Relaxed structures from a DFT study of the etch step *Ga + *OH + HBr(g) → *Ga-Br + H2O(g) (HBr turning OH into H2O, with its Br going to Ga; once the site has reacted with 1 HBr) on bare amorphous InGaZnO4

They can include metastable forms and reference structures, such as a clean host or a free molecule. Learned potentials proposed many of the starting structures, and made any amorphous part.

A slab (BrGa12H7In12O51Zn12), relaxed in r2SCAN+rVV10 with the first 49 atoms held:
95
Lattice="10.829 0 0 0.3179 10.7511 0 0 0 25" pbc="T T F"
H 6.159 1.301 6.038
H 9.985 6.903 6
O 6.706 1.677 6.732
H 1.831 8.44 6.737
O 10.09 6.826 6.95
O 8.868 9.608 7.05
H 6.772 5.285 7.134
O 2.513 8.651 7.381
H 3.297 10.146 7.561
Zn 3.717 7.121 7.902
Zn 6.086 3.032 8.03
O 6.423 4.947 7.963
O 2.601 5.678 8.016
In 7.698 0.346 8.124
Zn 0.766 6.134 8.088
Ga 9.493 8.29 8.071
O 3.888 10.652 8.162
O 5.386 7.717 8.442
O 4.489 2.702 9.114
O 0.259 7.92 9.051
O 1.716 3.176 9.243
Zn 1.709 9.127 9.236
Ga 4.83 9.322 9.173
O 7.258 2.042 9.269
In 2.622 1.39 9.402
H 9.552 5.044 9.396
O 10.501 5.272 9.447
O 6.345 10.305 9.376
O 8.415 7.617 9.45
In 3.377 4.463 9.578
In 6.727 6.307 9.645
O 9.246 10.389 9.787
O 0.994 0.127 9.881
O 3.435 8.629 10.243
In 5.629 1.426 10.6
O 8.09 4.944 10.619
O 4.987 5.459 10.582
Ga 10.218 0.599 10.681
O 9.913 2.411 10.734
Zn 8.079 2.971 10.749
In 10.23 7.105 10.838
In 7.68 9.351 10.783
In 0.573 3.853 10.89
O 3.678 0.929 11.12
O 2.184 5.177 11.183
Zn 4.381 7.154 11.381
O 6.287 7.765 11.385
O 6.467 2.804 11.964
Zn 2.419 8.977 11.968
O 0.57 8.475 11.918
O 6.603 0.1 11.963
O 10.421 5.549 12.2
Zn 5.716 4.577 12.296
O 1.524 2.489 12.401
Ga 8.689 5.012 12.434
O 8.754 8.318 12.388
O 10.006 0.332 12.539
Ga 2.921 1.27 12.796
O 3.19 7.305 12.897
Ga 10.23 9.305 13.06
In 2.386 5.362 13.224
O 7.167 5.716 13.176
Ga 7.077 7.565 13.19
O 8.999 3.388 13.251
O 2.811 10.277 13.282
In 6.4 1.255 13.6
In 10.699 2.1 13.633
O 4.293 4.599 13.613
O 4.348 1.709 13.881
O 5.683 8.58 14.012
Zn 3.823 8.501 14.328
O 1.218 4.617 14.755
O 6.538 2.929 14.912
Ga 4.7 3.302 14.86
O 10.645 9.551 14.861
O 1.398 1.504 15.012
Ga 8.284 3.355 15.009
O 7.913 7.82 15.026
Zn 1.874 10.421 15.034
O 7.507 10.709 15.061
Zn 9.031 0.124 15.374
O 9.427 1.947 15.367
Ga 6.673 9.144 15.47
O 2.473 8.735 15.65
O 8.926 4.905 15.698
Zn 0.812 8.017 15.809
Ga 10.776 5.004 16.106
In 1.979 3.051 16.268
Ga 8.552 6.659 16.282
O 3.923 3.335 16.448
O 10.446 6.805 16.396
O 0.51 3.86 17.346
Br 5.457 9.193 17.401
O 7.838 6.714 17.901
H 7.012 7.203 17.966

A slab (BrGa12H7In12O51Zn12), relaxed in r2SCAN+rVV10 with the first 49 atoms held:
95
Lattice="10.829 0 0 0.3179 10.7511 0 0 0 25" pbc="T T F"
H 6.159 1.301 6.038
H 9.985 6.903 6
O 6.706 1.677 6.732
H 1.831 8.44 6.737
O 10.09 6.826 6.95
O 8.868 9.608 7.05
H 6.772 5.285 7.134
O 2.513 8.651 7.381
H 3.297 10.146 7.561
Zn 3.717 7.121 7.902
Zn 6.086 3.032 8.03
O 6.423 4.947 7.963
O 2.601 5.678 8.016
In 7.698 0.346 8.124
Zn 0.766 6.134 8.088
Ga 9.493 8.29 8.071
O 3.888 10.652 8.162
O 5.386 7.717 8.442
O 4.489 2.702 9.114
O 0.259 7.92 9.051
O 1.716 3.176 9.243
Zn 1.709 9.127 9.236
Ga 4.83 9.322 9.173
O 7.258 2.042 9.269
In 2.622 1.39 9.402
H 9.552 5.044 9.396
O 10.501 5.272 9.447
O 6.345 10.305 9.376
O 8.415 7.617 9.45
In 3.377 4.463 9.578
In 6.727 6.307 9.645
O 9.246 10.389 9.787
O 0.994 0.127 9.881
O 3.435 8.629 10.243
In 5.629 1.426 10.6
O 8.09 4.944 10.619
O 4.987 5.459 10.582
Ga 10.218 0.599 10.681
O 9.913 2.411 10.734
Zn 8.079 2.971 10.749
In 10.23 7.105 10.838
In 7.68 9.351 10.783
In 0.573 3.853 10.89
O 3.678 0.929 11.12
O 2.184 5.177 11.183
Zn 4.381 7.154 11.381
O 6.287 7.765 11.385
O 6.467 2.804 11.964
Zn 2.419 8.977 11.968
O 6.481 0.051 11.916
O 0.576 8.443 11.99
O 10.418 5.519 12.194
Zn 5.715 4.577 12.284
O 8.778 8.303 12.311
O 1.542 2.474 12.415
Ga 8.703 4.955 12.441
O 10.066 0.305 12.522
Ga 2.962 1.26 12.818
O 3.269 7.312 12.937
Ga 10.193 9.309 13.118
In 2.441 5.362 13.227
O 7.177 5.67 13.178
Ga 7.126 7.518 13.151
O 9.025 3.335 13.291
O 2.933 10.233 13.293
In 6.498 1.267 13.528
In 10.724 2.01 13.649
O 4.331 4.56 13.633
O 4.428 1.68 13.874
Zn 3.952 8.527 14.339
O 5.868 8.502 14.296
O 7.985 10.59 14.427
O 1.319 4.643 14.808
O 8.259 7.708 14.802
Ga 4.779 3.255 14.865
O 10.749 9.552 14.893
O 1.5 1.464 14.974
O 6.616 2.848 14.971
Zn 1.914 10.361 15.003
Ga 8.368 3.274 15.061
Ga 7.245 9.189 15.326
O 9.55 1.924 15.465
Zn 9.115 0.106 15.719
O 2.576 8.7 15.678
O 9.039 4.818 15.771
Zn 0.878 8.003 15.796
Ga 8.678 6.587 16.149
In 2.064 3.001 16.242
Ga 10.901 4.971 16.178
O 4.01 3.258 16.463
O 10.528 6.776 16.482
O 8.027 9.883 16.877
O 0.651 3.822 17.401
H 8.076 9.319 17.659
Br 7.223 6.86 17.915

A slab (BrGa12H7In12O51Zn12), relaxed in r2SCAN+rVV10 with the first 49 atoms held:
95
Lattice="10.829 0 0 0.3179 10.7511 0 0 0 27.5" pbc="T T F"
H 6.159 1.301 6.038
H 9.985 6.903 6
O 6.706 1.677 6.732
H 1.831 8.44 6.737
O 10.09 6.826 6.95
O 8.868 9.608 7.05
H 6.772 5.285 7.134
O 2.513 8.651 7.381
H 3.297 10.146 7.561
Zn 3.717 7.121 7.902
Zn 6.086 3.032 8.03
O 6.423 4.947 7.963
O 2.601 5.678 8.016
In 7.698 0.346 8.124
Zn 0.766 6.134 8.088
Ga 9.493 8.29 8.071
O 3.888 10.652 8.162
O 5.386 7.717 8.442
O 4.489 2.702 9.114
O 0.259 7.92 9.051
O 1.716 3.176 9.243
Zn 1.709 9.127 9.236
Ga 4.83 9.322 9.173
O 7.258 2.042 9.269
In 2.622 1.39 9.402
H 9.552 5.044 9.396
O 10.501 5.272 9.447
O 6.345 10.305 9.376
O 8.415 7.617 9.45
In 3.377 4.463 9.578
In 6.727 6.307 9.645
O 9.246 10.389 9.787
O 0.994 0.127 9.881
O 3.435 8.629 10.243
In 5.629 1.426 10.6
O 8.09 4.944 10.619
O 4.987 5.459 10.582
Ga 10.218 0.599 10.681
O 9.913 2.411 10.734
Zn 8.079 2.971 10.749
In 10.23 7.105 10.838
In 7.68 9.351 10.783
In 0.573 3.853 10.89
O 3.678 0.929 11.12
O 2.184 5.177 11.183
Zn 4.381 7.154 11.381
O 6.287 7.765 11.385
O 6.467 2.804 11.964
Zn 2.419 8.977 11.968
O 0.569 8.476 11.917
O 6.602 0.099 11.964
O 10.421 5.549 12.2
Zn 5.716 4.577 12.296
O 1.524 2.491 12.404
Ga 8.69 5.011 12.433
O 8.754 8.318 12.388
O 10.005 0.332 12.538
Ga 2.921 1.27 12.796
O 3.188 7.304 12.896
Ga 10.23 9.306 13.06
In 2.386 5.36 13.224
O 7.167 5.715 13.176
Ga 7.077 7.565 13.191
O 8.999 3.387 13.251
O 2.809 10.279 13.281
In 6.399 1.256 13.6
In 10.698 2.096 13.635
O 4.293 4.6 13.613
O 4.347 1.709 13.882
O 5.681 8.578 14.012
Zn 3.821 8.494 14.331
O 1.22 4.621 14.759
O 6.537 2.93 14.911
Ga 4.7 3.303 14.86
O 10.643 9.552 14.86
O 1.397 1.504 15.017
Ga 8.285 3.354 15.008
O 7.912 7.82 15.025
Zn 1.883 10.423 15.039
O 7.504 10.709 15.063
Zn 9.028 0.123 15.375
O 9.425 1.946 15.367
Ga 6.67 9.144 15.469
O 8.926 4.905 15.697
O 2.471 8.733 15.651
Zn 0.806 8.02 15.808
Ga 10.775 5.006 16.108
In 1.979 3.055 16.27
Ga 8.548 6.657 16.281
O 3.923 3.336 16.448
O 10.442 6.807 16.399
O 0.509 3.862 17.348
Br 5.453 9.195 17.4
O 7.824 6.703 17.896
H 7.01 7.211 17.964

A slab (Br2Ga12H8In12O51Zn12), relaxed in r2SCAN+rVV10 with the first 49 atoms held:
97
Lattice="10.829 0 0 0.3179 10.7511 0 0 0 27.5" pbc="T T F"
H 6.159 1.301 6.038
H 9.985 6.903 6
O 6.706 1.677 6.732
H 1.831 8.44 6.737
O 10.09 6.826 6.95
O 8.868 9.608 7.05
H 6.772 5.285 7.134
O 2.513 8.651 7.381
H 3.297 10.146 7.561
Zn 3.717 7.121 7.902
Zn 6.086 3.032 8.03
O 6.423 4.947 7.963
O 2.601 5.678 8.016
In 7.698 0.346 8.124
Zn 0.766 6.134 8.088
Ga 9.493 8.29 8.071
O 3.888 10.652 8.162
O 5.386 7.717 8.442
O 4.489 2.702 9.114
O 0.259 7.92 9.051
O 1.716 3.176 9.243
Zn 1.709 9.127 9.236
Ga 4.83 9.322 9.173
O 7.258 2.042 9.269
In 2.622 1.39 9.402
H 9.552 5.044 9.396
O 10.501 5.272 9.447
O 6.345 10.305 9.376
O 8.415 7.617 9.45
In 3.377 4.463 9.578
In 6.727 6.307 9.645
O 9.246 10.389 9.787
O 0.994 0.127 9.881
O 3.435 8.629 10.243
In 5.629 1.426 10.6
O 8.09 4.944 10.619
O 4.987 5.459 10.582
Ga 10.218 0.599 10.681
O 9.913 2.411 10.734
Zn 8.079 2.971 10.749
In 10.23 7.105 10.838
In 7.68 9.351 10.783
In 0.573 3.853 10.89
O 3.678 0.929 11.12
O 2.184 5.177 11.183
Zn 4.381 7.154 11.381
O 6.287 7.765 11.385
O 6.467 2.804 11.964
Zn 2.419 8.977 11.968
O 0.56 8.5 11.884
O 6.59 0.09 11.969
O 10.421 5.556 12.203
Zn 5.721 4.575 12.294
O 1.521 2.462 12.391
Ga 8.692 5.006 12.427
O 8.741 8.319 12.4
O 9.981 0.338 12.513
Ga 2.937 1.264 12.809
O 3.2 7.301 12.909
Ga 10.229 9.32 13.059
In 2.397 5.356 13.226
O 7.18 5.719 13.192
Ga 7.057 7.568 13.166
O 9.028 3.412 13.286
O 2.851 10.258 13.281
In 6.47 1.246 13.613
In 10.698 2.042 13.636
O 4.307 4.594 13.618
O 4.394 1.692 13.876
O 5.68 8.573 14.052
Zn 3.789 8.486 14.369
O 1.252 4.542 14.742
Ga 4.732 3.285 14.847
O 10.693 9.586 14.801
O 6.574 2.93 14.922
O 1.452 1.489 14.974
Ga 8.33 3.323 15.032
O 7.898 7.791 15.028
Zn 1.874 10.395 15.006
O 7.595 10.706 15.084
O 9.451 1.914 15.369
Ga 6.709 9.183 15.45
Zn 9.107 0.08 15.762
O 8.958 4.848 15.848
O 2.521 8.777 15.755
Ga 10.891 4.964 16.122
Ga 8.751 6.652 16.077
Zn 0.741 8.332 16.152
In 2.035 2.984 16.258
O 10.564 6.769 16.328
O 3.974 3.322 16.45
O 0.621 3.849 17.385
Br 5.669 9.007 17.514
O 8.185 7.091 17.907
H 7.309 7.548 17.948
Br 10.164 9.769 17.863
H 8.83 7.764 18.218

A slab (Br2Ga12H6In12O50Zn12), relaxed in r2SCAN+rVV10 with the first 49 atoms held:
94
Lattice="10.829 0 0 0.3179 10.7511 0 0 0 27.5" pbc="T T F"
H 6.159 1.301 6.038
H 9.985 6.903 6
O 6.706 1.677 6.732
H 1.832 8.44 6.737
O 10.09 6.826 6.95
O 8.868 9.608 7.05
H 6.772 5.285 7.134
O 2.513 8.651 7.381
H 3.297 10.146 7.561
Zn 3.717 7.121 7.902
Zn 6.086 3.032 8.03
O 6.423 4.947 7.963
O 2.601 5.678 8.016
In 7.698 0.346 8.124
Zn 0.766 6.134 8.088
Ga 9.493 8.29 8.071
O 3.888 10.652 8.162
O 5.386 7.717 8.442
O 4.489 2.702 9.114
O 0.259 7.92 9.051
O 1.716 3.176 9.243
Zn 1.709 9.127 9.236
Ga 4.83 9.322 9.173
O 7.258 2.042 9.269
In 2.622 1.39 9.402
H 9.552 5.044 9.396
O 10.501 5.272 9.447
O 8.415 7.617 9.45
O 6.345 10.305 9.376
In 3.377 4.463 9.578
In 6.727 6.307 9.645
O 9.246 10.39 9.787
O 0.994 0.127 9.881
O 3.435 8.628 10.243
In 5.629 1.426 10.6
O 8.09 4.944 10.619
O 4.987 5.459 10.582
Ga 10.218 0.599 10.681
O 9.913 2.411 10.734
Zn 8.079 2.971 10.749
In 10.23 7.105 10.838
In 7.68 9.351 10.783
In 0.573 3.853 10.89
O 3.678 0.929 11.12
O 2.184 5.177 11.183
Zn 4.381 7.154 11.381
O 6.286 7.765 11.385
O 6.467 2.804 11.964
Zn 2.419 8.978 11.968
O 0.565 8.482 11.913
O 6.599 0.1 11.956
O 10.421 5.551 12.201
Zn 5.717 4.577 12.297
O 1.528 2.492 12.406
Ga 8.689 5.013 12.432
O 8.748 8.319 12.402
O 10.008 0.336 12.54
Ga 2.923 1.268 12.795
O 3.188 7.304 12.895
Ga 10.227 9.311 13.059
O 9 3.387 13.248
In 2.388 5.362 13.224
O 7.172 5.719 13.184
Ga 7.072 7.568 13.194
O 2.813 10.278 13.282
In 6.396 1.252 13.597
In 10.706 2.101 13.636
O 4.295 4.603 13.615
O 4.347 1.714 13.878
O 5.687 8.575 14.005
Zn 3.829 8.494 14.333
O 1.212 4.608 14.75
O 6.536 2.923 14.916
Ga 4.7 3.303 14.861
O 10.645 9.547 14.858
O 1.397 1.494 15.022
Ga 8.281 3.347 14.999
Zn 1.901 10.414 15.047
O 7.548 10.688 15.002
O 7.882 7.819 15.075
Zn 9.051 0.136 15.373
O 9.44 1.96 15.376
Ga 6.649 9.172 15.475
O 2.458 8.708 15.634
O 8.921 4.901 15.693
Zn 0.789 8.014 15.789
Ga 10.777 4.996 16.102
In 1.979 3.043 16.273
Ga 8.549 6.642 16.28
O 3.92 3.34 16.449
O 10.434 6.798 16.402
Br 5.267 9.558 17.24
O 0.51 3.86 17.349
Br 7.557 6.708 18.319

A slab (Br2Ga12H6In12O50Zn12), relaxed in r2SCAN+rVV10 with the first 49 atoms held:
94
Lattice="10.829 0 0 0.3179 10.7511 0 0 0 27.5" pbc="T T F"
H 6.16 1.3 6.04
H 9.98 6.9 6
O 6.71 1.68 6.73
H 1.83 8.44 6.74
O 10.09 6.83 6.95
O 8.87 9.61 7.05
H 6.77 5.29 7.13
O 2.51 8.65 7.38
H 3.3 10.15 7.56
Zn 3.72 7.12 7.9
Zn 6.09 3.03 8.03
O 6.42 4.95 7.96
O 2.6 5.68 8.02
In 7.7 0.35 8.12
Zn 0.77 6.13 8.09
Ga 9.49 8.29 8.07
O 3.89 10.65 8.16
O 5.39 7.72 8.44
O 0.26 7.92 9.05
O 4.49 2.7 9.11
O 1.72 3.18 9.24
Zn 1.71 9.13 9.24
Ga 4.83 9.32 9.17
O 7.26 2.04 9.27
In 2.62 1.39 9.4
H 9.55 5.04 9.4
O 10.5 5.27 9.45
O 8.42 7.62 9.45
O 6.35 10.31 9.38
In 3.38 4.46 9.58
In 6.73 6.31 9.65
O 9.25 10.39 9.79
O 0.99 0.13 9.88
O 3.44 8.63 10.24
In 5.63 1.43 10.6
O 8.09 4.94 10.62
O 4.99 5.46 10.58
Ga 10.22 0.6 10.68
O 9.91 2.41 10.73
Zn 8.08 2.97 10.75
In 10.23 7.1 10.84
In 7.68 9.35 10.78
In 0.57 3.85 10.89
O 3.68 0.93 11.12
O 2.18 5.18 11.18
Zn 4.38 7.15 11.38
O 6.29 7.77 11.38
O 6.47 2.8 11.96
Zn 2.42 8.98 11.97
O 0.59 8.467 11.902
O 6.568 0.062 12.013
O 10.428 5.54 12.202
Zn 5.701 4.554 12.293
O 8.79 8.294 12.276
O 1.509 2.454 12.393
Ga 8.7 4.992 12.42
O 9.974 0.313 12.505
Ga 2.931 1.259 12.811
O 3.225 7.308 12.915
Ga 7.097 7.522 13.108
Ga 10.238 9.287 13.056
In 2.376 5.38 13.228
O 7.17 5.682 13.179
O 9.021 3.403 13.279
O 2.875 10.248 13.292
In 10.673 2.015 13.626
O 4.28 4.579 13.606
In 6.457 1.223 13.654
O 4.388 1.685 13.879
O 5.727 8.425 14.203
Zn 3.798 8.465 14.396
O 8.204 7.837 14.723
Ga 4.706 3.282 14.848
O 1.234 4.636 14.782
O 10.684 9.594 14.796
O 6.557 2.925 14.924
O 1.431 1.487 14.965
Ga 8.312 3.35 15.022
Zn 1.856 10.381 15.003
O 7.546 10.712 15.253
O 9.415 1.926 15.351
Ga 6.943 9.044 15.409
Zn 9.141 0.108 15.823
O 8.922 4.895 15.825
O 2.502 8.754 15.757
Ga 8.695 6.705 16.031
In 1.977 3.011 16.239
Ga 10.854 5.034 16.164
Zn 0.702 8.378 16.237
O 3.925 3.314 16.438
O 10.474 6.822 16.464
O 0.564 3.86 17.379
Br 7.024 7.751 17.53
Br 10.408 9.97 17.865

A slab (Br2Ga12H6In12O50Zn12), relaxed in r2SCAN+rVV10 with the first 49 atoms held:
94
Lattice="10.829 0 0 0.3179 10.7511 0 0 0 27.5" pbc="T T F"
H 6.159 1.301 6.038
H 9.985 6.903 6
O 6.706 1.677 6.732
H 1.831 8.44 6.737
O 10.09 6.826 6.95
O 8.868 9.608 7.05
H 6.772 5.285 7.134
O 2.513 8.651 7.381
H 3.297 10.146 7.561
Zn 3.717 7.121 7.902
Zn 6.086 3.032 8.03
O 6.423 4.947 7.963
O 2.601 5.678 8.016
In 7.698 0.346 8.124
Zn 0.766 6.134 8.088
Ga 9.493 8.29 8.071
O 3.888 10.652 8.162
O 5.386 7.717 8.442
O 4.489 2.702 9.114
O 0.259 7.92 9.051
O 1.716 3.176 9.243
Zn 1.709 9.127 9.236
Ga 4.83 9.322 9.173
O 7.258 2.042 9.269
In 2.622 1.39 9.402
H 9.552 5.044 9.396
O 10.501 5.272 9.447
O 6.345 10.305 9.376
O 8.415 7.617 9.45
In 3.377 4.463 9.578
In 6.727 6.307 9.645
O 9.246 10.389 9.787
O 0.994 0.127 9.881
O 3.435 8.629 10.243
In 5.629 1.426 10.6
O 8.09 4.944 10.619
O 4.987 5.459 10.582
Ga 10.218 0.599 10.681
O 9.913 2.411 10.734
Zn 8.079 2.971 10.749
In 10.23 7.105 10.838
In 7.68 9.351 10.783
In 0.573 3.853 10.89
O 3.678 0.929 11.12
O 2.184 5.177 11.183
Zn 4.381 7.154 11.381
O 6.287 7.765 11.385
O 6.467 2.804 11.964
Zn 2.419 8.977 11.968
O 0.562 8.502 11.873
O 6.583 0.085 11.969
O 10.421 5.564 12.215
Zn 5.729 4.573 12.3
O 1.524 2.468 12.39
Ga 8.693 5.003 12.417
O 8.744 8.317 12.388
O 9.983 0.336 12.509
Ga 2.934 1.26 12.811
O 3.204 7.297 12.911
Ga 10.233 9.318 13.053
In 2.401 5.352 13.233
O 7.209 5.741 13.221
Ga 7.04 7.595 13.158
O 9.035 3.409 13.271
O 2.853 10.255 13.275
In 6.454 1.221 13.626
In 10.707 2.031 13.633
O 4.32 4.605 13.624
O 4.39 1.701 13.871
O 5.686 8.563 14.094
Zn 3.794 8.448 14.403
Ga 4.738 3.289 14.849
O 1.273 4.525 14.761
O 10.684 9.563 14.794
O 6.58 2.927 14.912
O 1.46 1.461 14.962
Ga 8.337 3.291 15.01
O 7.941 7.844 14.992
Zn 1.858 10.358 14.988
O 7.582 10.692 15.095
O 9.458 1.895 15.356
Ga 6.693 9.179 15.525
Ga 8.887 6.606 15.725
Zn 9.098 0.062 15.775
O 9.005 4.816 15.828
O 2.505 8.747 15.756
Ga 10.956 4.94 16.177
In 2.056 2.924 16.269
O 10.587 6.757 16.3
Zn 0.723 8.401 16.27
O 3.986 3.3 16.453
O 0.662 3.807 17.419
Br 5.811 8.848 17.585
Br 10.22 9.801 17.844
